Relaxed crystal structures

Ba2ZnAlF9 (Pnma), relaxed in r2SCAN:
{"group": "Pnma", "cell": {"a": 17.698, "b": 5.543, "c": 7.365}, "sites": [["Ba", "4c", 0.0347, 0.25, 0.2133], ["Ba", "4c", 0.2834, 0.25, 0.437], ["Zn", "4c", 0.0907, 0.25, 0.7336], ["Al", "4c", 0.3751, 0.25, 0.9146], ["F", "4c", 0.1988, 0.25, 0.7265], ["F", "4c", 0.297, 0.25, 0.0645], ["F", "4c", 0.4626, 0.25, 0.7717], ["F", "8d", 0.0759, 0.5173, 0.5472], ["F", "8d", 0.0819, 0.5002, 0.9231], ["F", "8d", 0.1628, 0.5154, 0.2744]]}

Ba2MgZnAs2F2 (P-4m2), relaxed in r2SCAN:
{"group": "P-4m2", "cell": {"a": 4.301, "c": 9.629}, "sites": [["Ba", "2g", 0, 0.5, 0.159], ["As", "2g", 0, 0.5, 0.6577], ["Zn", "1c", 0.5, 0.5, 0.5], ["Mg", "1d", 0, 0, 0.5], ["F", "1a", 0, 0, 0], ["F", "1b", 0.5, 0.5, 0]]}

Ba4Zn3GeF16 (P1), relaxed in r2SCAN:
{"group": "P1", "cell": {"a": 9.119, "b": 7.471, "c": 5.809, "alpha": 91.06, "beta": 91.38, "gamma": 70.02}, "sites": [["Ba", "1a", 0.074, 0.704, 0.455], ["Ba", "1a", 0.5889, 0.6959, 0.4758], ["Ba", "1a", 0.9442, 0.282, 0.9487], ["Ba", "1a", 0.4543, 0.3027, 0.9553], ["Ge", "1a", 0.2961, 0.8425, -0.0385], ["Zn", "1a", 0.7946, 0.8263, -0.0113], ["Zn", "1a", 0.2822, 0.1797, 0.4691], ["Zn", "1a", 0.7061, 0.168, 0.4736], ["F", "1a", 0.8554, 0.6144, 0.2119], ["F", "1a", 0.2918, 0.6302, 0.1406], ["F", "1a", 0.1606, 0.3659, 0.6933], ["F", "1a", 0.6759, 0.3794, 0.712], ["F", "1a", 0.8541, 0.6391, 0.7331], ["F", "1a", 0.3411, 0.6485, 0.7059], ["F", "1a", 0.1791, 0.3248, 0.2002], ["F", "1a", 0.6957, 0.3439, 0.2177], ["F", "1a", 0.6619, 0.981, 0.2432], ["F", "1a", 0.2937, 0.9353, 0.3349], ["F", "1a", 0.4044, 0.0182, 0.7202], ["F", "1a", 0.6901, 0.0118, 0.75], ["F", "1a", -0.0306, 0.911, 0.0611], ["F", "1a", 0.5127, 0.7444, 0.0144], ["F", "1a", 0.9357, 0.0771, 0.539], ["F", "1a", 0.4572, 0.2834, 0.4464]]}

BaZnF4 (Cmc21), relaxed in r2SCAN:
{"group": "Cmc2_1", "cell": {"a": 4.213, "b": 14.499, "c": 5.821}, "sites": [["Ba", "4a", 0, 0.1464, 0], ["Zn", "4a", 0, 0.4121, 0.0375], ["F", "4a", 0, 0.0778, 0.5481], ["F", "4a", 0, 0.3012, 0.2396], ["F", "4a", 0, 0.3311, 0.7672], ["F", "4a", 0, 0.4718, 0.3613]]}

LiBaZnInF6 (F-43m), relaxed in r2SCAN:
{"group": "F-43m", "cell": {"a": 8.138}, "sites": [["Zn", "4a", 0, 0, 0], ["Li", "4b", 0.5, 0.5, 0.5], ["In", "4c", 0.25, 0.25, 0.25], ["Ba", "4d", 0.75, 0.75, 0.75], ["F", "24f", 0.2493, 0, 0]]}

K3Li4Ba4Zn4InF24 (P-43m), relaxed in r2SCAN:
{"group": "P-43m", "cell": {"a": 8.068}, "sites": [["K", "3c", 0, 0.5, 0.5], ["Li", "4e", 0.2516, 0.2516, 0.2516], ["Ba", "1b", 0.5, 0.5, 0.5], ["Ba", "3d", 0.5, 0, 0], ["Zn", "4e", 0.7494, 0.7494, 0.7494], ["In", "1a", 0, 0, 0], ["F", "12i", 0.2505, 0.2505, 0.4997], ["F", "12i", 0.2534, 0.2534, 0.9999]]}

K3Li4Ba4Zn4GaF24 (R3m), relaxed in r2SCAN:
{"group": "R3m", "cell": {"a": 11.394, "c": 13.932}, "sites": [["Ga", "3a", 0, 0, 0.0257], ["K", "9b", 0.1667, -0.1667, 0.3333], ["Ba", "9b", -0.1698, 0.1698, 0.1676], ["Ba", "3a", 0, 0, 0.5018], ["Li", "3a", 0, 0, 0.2534], ["Li", "9b", -0.1665, 0.1665, -0.0825], ["Zn", "3a", 0, 0, 0.7516], ["Zn", "9b", 0.1671, -0.1671, 0.0829], ["F", "9b", 0.0811, -0.0811, 0.1632], ["F", "9b", -0.0855, 0.0855, -0.1701], ["F", "18c", 0.2536, 0.0006, 0.0007], ["F", "9b", -0.083, 0.083, 0.3323], ["F", "9b", -0.2503, 0.2503, -0.0005], ["F", "18c", 0.0841, -0.3321, 0.1674]]}

K7Li5Ba5Zn6GeF36 (Cm), relaxed in r2SCAN:
{"group": "Cm", "cell": {"a": 10.023, "b": 17.254, "c": 9.937, "beta": 109.97}, "sites": [["Ge", "2a", 0.9912, 0, 0.994], ["Zn", "2a", 0.2582, 0, 0.7454], ["Zn", "2a", 0.5066, 0, 0.5027], ["Zn", "4b", 0.5, 0.1676, 0.0014], ["Zn", "4b", -0.0024, 0.1651, 0.5], ["Li", "2a", 0.7543, 0, 0.2592], ["Li", "4b", 0.2459, 0.1645, 0.2545], ["Li", "4b", 0.7438, 0.1697, 0.7524], ["Ba", "2a", 0.3888, 0, 0.1409], ["Ba", "4b", 0.3782, 0.1723, 0.6228], ["Ba", "4b", 0.8686, 0.1733, 0.1281], ["K", "2a", 0.6315, 0, 0.8735], ["K", "2a", 0.8626, 0, 0.6162], ["K", "2a", 0.1207, 0, 0.3743], ["K", "4b", 0.1169, 0.1658, 0.8752], ["K", "4b", 0.6284, 0.1657, 0.3818], ["F", "2a", 0.1823, 0, 0.8974], ["F", "2a", 0.3671, 0, 0.6131], ["F", "2a", 0.6268, 0, 0.3764], ["F", "2a", 0.8798, 0, 0.1223], ["F", "4b", 0.3709, 0.162, 0.1204], ["F", "4b", 0.6182, 0.1776, 0.8761], ["F", "4b", 0.8765, 0.1689, 0.6248], ["F", "4b", 0.1267, 0.1666, 0.381], ["F", "4b", 0.1177, 0.0818, 0.1349], ["F", "4b", 0.3939, 0.0827, 0.8634], ["F", "4b", 0.6143, 0.0855, 0.6282], ["F", "4b", 0.8771, 0.0854, 0.3684], ["F", "4b", 0.8538, 0.0997, 0.893], ["F", "4b", 0.1307, 0.0843, 0.6293], ["F", "4b", 0.3778, 0.0824, 0.3747], ["F", "4b", 0.6253, 0.0844, 0.1249], ["F", "4b", 0.3748, 0.2489, 0.3745], ["F", "4b", 0.6193, 0.2516, 0.1297], ["F", "4b", 0.8653, 0.2564, 0.8732], ["F", "4b", 0.1226, 0.2488, 0.6219]]}

Rb2K5Li5Ba5Zn6GeF36 (Cm), relaxed in r2SCAN:
{"group": "Cm", "cell": {"a": 10.027, "b": 17.365, "c": 9.951, "beta": 109.87}, "sites": [["Ge", "2a", 0.9959, 0, 1.0023], ["Zn", "2a", 0.2566, 0, 0.7465], ["Zn", "2a", 0.5058, 0, 0.5011], ["Zn", "4b", 0.4989, 0.1674, 0.0018], ["Zn", "4b", -0.0018, 0.1661, 0.4995], ["Li", "2a", 0.757, 0, 0.2632], ["Li", "4b", 0.248, 0.1644, 0.2552], ["Li", "4b", 0.7465, 0.1724, 0.753], ["Ba", "2a", 0.3885, 0, 0.1384], ["Ba", "4b", 0.3784, 0.1714, 0.6224], ["Ba", "4b", 0.868, 0.1742, 0.1286], ["Rb", "2a", 0.6361, 0, 0.8751], ["Rb", "2a", 0.8693, 0, 0.6285], ["K", "2a", 0.1225, 0, 0.3781], ["K", "4b", 0.1163, 0.1668, 0.8745], ["K", "4b", 0.6288, 0.1654, 0.382], ["F", "2a", 0.1713, 0, 0.8931], ["F", "2a", 0.3692, 0, 0.6166], ["F", "2a", 0.6233, 0, 0.3723], ["F", "2a", 0.8844, 0, 0.1336], ["F", "4b", 0.3713, 0.1623, 0.1228], ["F", "4b", 0.6167, 0.176, 0.8753], ["F", "4b", 0.878, 0.1722, 0.6246], ["F", "4b", 0.1255, 0.1666, 0.3785], ["F", "4b", 0.1224, 0.0789, 0.1351], ["F", "4b", 0.3882, 0.0819, 0.8688], ["F", "4b", 0.613, 0.0865, 0.6237], ["F", "4b", 0.877, 0.087, 0.3696], ["F", "4b", 0.8651, 0.1073, 0.8943], ["F", "4b", 0.1337, 0.085, 0.628], ["F", "4b", 0.3761, 0.0818, 0.3748], ["F", "4b", 0.6254, 0.0859, 0.1269], ["F", "4b", 0.3748, 0.2481, 0.3742], ["F", "4b", 0.6179, 0.2526, 0.1268], ["F", "4b", 0.8613, 0.2602, 0.8712], ["F", "4b", 0.1232, 0.2488, 0.6206]]}

RbK6Li5Ba5Zn6GeF36 (Cm), relaxed in r2SCAN:
{"group": "Cm", "cell": {"a": 10.01, "b": 17.344, "c": 9.936, "beta": 109.85}, "sites": [["Ge", "2a", 0.9951, 0, 0.9981], ["Zn", "2a", 0.2559, 0, 0.7464], ["Zn", "2a", 0.5069, 0, 0.5017], ["Zn", "4b", 0.499, 0.1675, 0.0017], ["Zn", "4b", -0.0022, 0.1655, 0.4998], ["Li", "2a", 0.757, 0, 0.2622], ["Li", "4b", 0.2479, 0.1643, 0.2544], ["Li", "4b", 0.7473, 0.1716, 0.7518], ["Ba", "2a", 0.3893, 0, 0.1394], ["Ba", "4b", 0.3786, 0.1715, 0.6225], ["Ba", "4b", 0.8684, 0.1737, 0.1287], ["Rb", "2a", 0.6366, 0, 0.8747], ["K", "2a", 0.8638, 0, 0.6162], ["K", "2a", 0.1221, 0, 0.3766], ["K", "4b", 0.1164, 0.1667, 0.8743], ["K", "4b", 0.6286, 0.1657, 0.3817], ["F", "2a", 0.1737, 0, 0.8958], ["F", "2a", 0.3692, 0, 0.6162], ["F", "2a", 0.626, 0, 0.3744], ["F", "2a", 0.8844, 0, 0.1319], ["F", "4b", 0.3718, 0.1625, 0.1232], ["F", "4b", 0.6167, 0.1759, 0.8748], ["F", "4b", 0.8772, 0.171, 0.6247], ["F", "4b", 0.1252, 0.1659, 0.3783], ["F", "4b", 0.1223, 0.0787, 0.1328], ["F", "4b", 0.3881, 0.0821, 0.8678], ["F", "4b", 0.6161, 0.0861, 0.6239], ["F", "4b", 0.8767, 0.0859, 0.371], ["F", "4b", 0.8655, 0.1076, 0.8949], ["F", "4b", 0.1311, 0.0842, 0.6284], ["F", "4b", 0.377, 0.0819, 0.3751], ["F", "4b", 0.6256, 0.0858, 0.1271], ["F", "4b", 0.3743, 0.2485, 0.3745], ["F", "4b", 0.6182, 0.2526, 0.1269], ["F", "4b", 0.8615, 0.2602, 0.8706], ["F", "4b", 0.123, 0.2487, 0.6201]]}

RbK6Li5Ba5Zn6GeF36 (Cm), relaxed in r2SCAN0:
{"group": "Cm", "cell": {"a": 9.972, "b": 17.27, "c": 9.888, "beta": 109.91}, "sites": [["Ge", "2a", 0.9958, 0, 0.9976], ["Zn", "2a", 0.2572, 0, 0.7465], ["Zn", "2a", 0.5063, 0, 0.5017], ["Zn", "4b", 0.4986, 0.1673, 0.0011], ["Zn", "4b", -0.0017, 0.1651, 0.4999], ["Li", "2a", 0.7578, 0, 0.2638], ["Li", "4b", 0.2479, 0.1643, 0.2547], ["Li", "4b", 0.747, 0.1727, 0.7533], ["Ba", "2a", 0.391, 0, 0.1396], ["Ba", "4b", 0.379, 0.1717, 0.6225], ["Ba", "4b", 0.8676, 0.1744, 0.1289], ["Rb", "2a", 0.6386, 0, 0.8745], ["K", "2a", 0.863, 0, 0.6171], ["K", "2a", 0.1222, 0, 0.3766], ["K", "4b", 0.1153, 0.1662, 0.8741], ["K", "4b", 0.6291, 0.1656, 0.3825], ["F", "2a", 0.1783, 0, 0.8978], ["F", "2a", 0.369, 0, 0.6153], ["F", "2a", 0.6262, 0, 0.3753], ["F", "2a", 0.8874, 0, 0.1301], ["F", "4b", 0.3718, 0.1622, 0.1229], ["F", "4b", 0.6158, 0.1769, 0.8745], ["F", "4b", 0.8781, 0.1708, 0.6245], ["F", "4b", 0.1248, 0.1654, 0.3776], ["F", "4b", 0.1207, 0.0772, 0.1305], ["F", "4b", 0.3903, 0.0818, 0.8671], ["F", "4b", 0.6154, 0.086, 0.6236], ["F", "4b", 0.8771, 0.0857, 0.3709], ["F", "4b", 0.8646, 0.1097, 0.8966], ["F", "4b", 0.132, 0.0841, 0.6286], ["F", "4b", 0.3768, 0.0818, 0.3746], ["F", "4b", 0.626, 0.0861, 0.1269], ["F", "4b", 0.3744, 0.2488, 0.3749], ["F", "4b", 0.6171, 0.2527, 0.1263], ["F", "4b", 0.8599, 0.2614, 0.8698], ["F", "4b", 0.123, 0.2485, 0.619]]}

K6Li5TlBa5Zn6GeF36 (Cm), relaxed in r2SCAN:
{"group": "Cm", "cell": {"a": 9.989, "b": 17.381, "c": 9.935, "beta": 109.79}, "sites": [["Ge", "2a", 0.9937, 0, 0.9988], ["Zn", "2a", 0.2554, 0, 0.7469], ["Zn", "2a", 0.5066, 0, 0.5015], ["Zn", "4b", 0.4992, 0.1672, 0.0016], ["Zn", "4b", -0.0023, 0.1657, 0.4999], ["Li", "2a", 0.7578, 0, 0.2628], ["Li", "4b", 0.2484, 0.1643, 0.2543], ["Li", "4b", 0.7485, 0.1726, 0.7521], ["Ba", "2a", 0.3892, 0, 0.1381], ["Ba", "4b", 0.3787, 0.1712, 0.6225], ["Ba", "4b", 0.8683, 0.1739, 0.1292], ["Tl", "2a", 0.6401, 0, 0.8723], ["K", "2a", 0.8646, 0, 0.6167], ["K", "2a", 0.1225, 0, 0.3773], ["K", "4b", 0.1167, 0.1668, 0.8743], ["K", "4b", 0.6287, 0.1657, 0.3816], ["F", "2a", 0.1692, 0, 0.8942], ["F", "2a", 0.3678, 0, 0.6152], ["F", "2a", 0.6256, 0, 0.3741], ["F", "2a", 0.887, 0, 0.1376], ["F", "4b", 0.3718, 0.1626, 0.1235], ["F", "4b", 0.6172, 0.1761, 0.8746], ["F", "4b", 0.8772, 0.1717, 0.6249], ["F", "4b", 0.1248, 0.1655, 0.3776], ["F", "4b", 0.1227, 0.0778, 0.1312], ["F", "4b", 0.3874, 0.0814, 0.8693], ["F", "4b", 0.6169, 0.0859, 0.6241], ["F", "4b", 0.8763, 0.0861, 0.3725], ["F", "4b", 0.8698, 0.1105, 0.8954], ["F", "4b", 0.1314, 0.0844, 0.6289], ["F", "4b", 0.3771, 0.0819, 0.3751], ["F", "4b", 0.626, 0.0865, 0.1285], ["F", "4b", 0.3741, 0.2483, 0.3744], ["F", "4b", 0.6177, 0.2528, 0.1263], ["F", "4b", 0.8604, 0.2618, 0.8692], ["F", "4b", 0.1229, 0.2489, 0.6193]]}

K5Li5Tl2Ba5Zn6GeF36 (Cm), relaxed in r2SCAN:
{"group": "Cm", "cell": {"a": 10.011, "b": 17.408, "c": 9.938, "beta": 109.8}, "sites": [["Ge", "2a", 0.9934, 0, -0.002], ["Zn", "2a", 0.2554, 0, 0.747], ["Zn", "2a", 0.5046, 0, 0.501], ["Zn", "4b", 0.4992, 0.1671, 0.0017], ["Zn", "4b", -0.0018, 0.1657, 0.5002], ["Li", "2a", 0.7584, 0, 0.2631], ["Li", "4b", 0.248, 0.1642, 0.2542], ["Li", "4b", 0.748, 0.1737, 0.754], ["Ba", "2a", 0.3895, 0, 0.1379], ["Ba", "4b", 0.3783, 0.1712, 0.6225], ["Ba", "4b", 0.8681, 0.1744, 0.1297], ["Tl", "2a", 0.6398, 0, 0.8736], ["Tl", "2a", 0.8625, 0, 0.6261], ["K", "2a", 0.122, 0, 0.3773], ["K", "4b", 0.1162, 0.1664, 0.8743], ["K", "4b", 0.6286, 0.166, 0.3818], ["F", "2a", 0.1723, 0, 0.8964], ["F", "2a", 0.368, 0, 0.6154], ["F", "2a", 0.625, 0, 0.3743], ["F", "2a", 0.8874, 0, 0.1364], ["F", "4b", 0.372, 0.1624, 0.1237], ["F", "4b", 0.6166, 0.1766, 0.8745], ["F", "4b", 0.8775, 0.1728, 0.625], ["F", "4b", 0.1241, 0.1658, 0.3767], ["F", "4b", 0.1217, 0.0774, 0.1299], ["F", "4b", 0.3891, 0.081, 0.8698], ["F", "4b", 0.6141, 0.0864, 0.6233], ["F", "4b", 0.8766, 0.0868, 0.3711], ["F", "4b", 0.8692, 0.1113, 0.8971], ["F", "4b", 0.1365, 0.0859, 0.6289], ["F", "4b", 0.376, 0.0816, 0.3743], ["F", "4b", 0.6263, 0.0865, 0.1286], ["F", "4b", 0.3742, 0.2482, 0.3747], ["F", "4b", 0.6175, 0.2527, 0.1261], ["F", "4b", 0.8595, 0.2624, 0.8694], ["F", "4b", 0.1229, 0.249, 0.619]]}
